Relaxed point defects in ThPbTe3 (Pnma)

Each is one defect in a periodic cell, named by the atoms that it adds and removes. Nearby atoms may have rearranged, and its site needn't be the most stable one. Unless it was free, the lattice is the bulk crystal's, which may come from another functional.

One interstitial H atom (HPb12Te36Th12, charge +1), loosely relaxed in r2SCAN+rVV10:
61
Lattice="0 0 12.1718 12.272 0 0 0 13.8515 0" pbc="T T T"
Pb 2.171 3.476 0.473
Pb 2.157 8.089 0.53
Pb 2.164 12.699 0.472
Te 7.532 8.087 0.729
Te 7.541 3.466 0.753
Te 7.541 12.7 0.752
Te 11.623 3.494 1.705
Te 11.618 12.652 1.706
Te 11.63 8.076 1.767
Th 5.994 1.16 2.199
Th 6.002 5.783 2.205
Th 5.998 10.391 2.204
Te 2.768 1.163 2.483
Te 2.791 5.752 2.524
Te 2.789 10.424 2.524
Te 8.903 1.149 3.623
Te 8.94 5.798 3.581
Te 8.935 10.347 3.581
Th 12.081 1.141 3.77
Th 12.17 5.749 3.92
Th 12.162 10.393 3.922
Te 5.449 3.47 4.36
Te 5.477 8.083 4.37
Te 5.446 12.698 4.359
Te 1.334 3.353 5.414
Te 1.414 8.078 5.369
Te 1.344 12.791 5.409
Pb 8.229 3.56 5.563
Pb 8.274 8.071 5.623
Pb 8.225 12.587 5.565
Pb 4.008 1.161 6.54
Pb 4.016 5.784 6.58
Pb 4.01 10.391 6.58
Te 10.892 1.163 6.841
Te 10.895 5.765 6.833
Te 10.896 10.407 6.837
H 9.195 1.152 7.271
Te 6.856 1.151 7.832
Te 6.818 5.765 7.818
Te 6.814 10.387 7.817
Th 0.152 8.09 8.287
Th 0.172 3.543 8.391
Th 0.173 12.641 8.386
Te 3.388 3.463 8.587
Te 3.369 8.085 8.59
Te 3.386 12.709 8.588
Te 9.526 3.463 9.714
Te 9.507 8.072 9.681
Te 9.529 12.681 9.709
Th 6.307 3.466 9.998
Th 6.288 8.072 9.976
Th 6.307 12.683 9.996
Te 0.683 1.16 10.462
Te 0.688 5.827 10.492
Te 0.697 10.348 10.487
Te 4.765 1.151 11.437
Te 4.757 10.384 11.447
Te 4.753 5.767 11.45
Pb 10.147 1.145 11.728
Pb 10.141 5.801 11.73
Pb 10.151 10.341 11.723
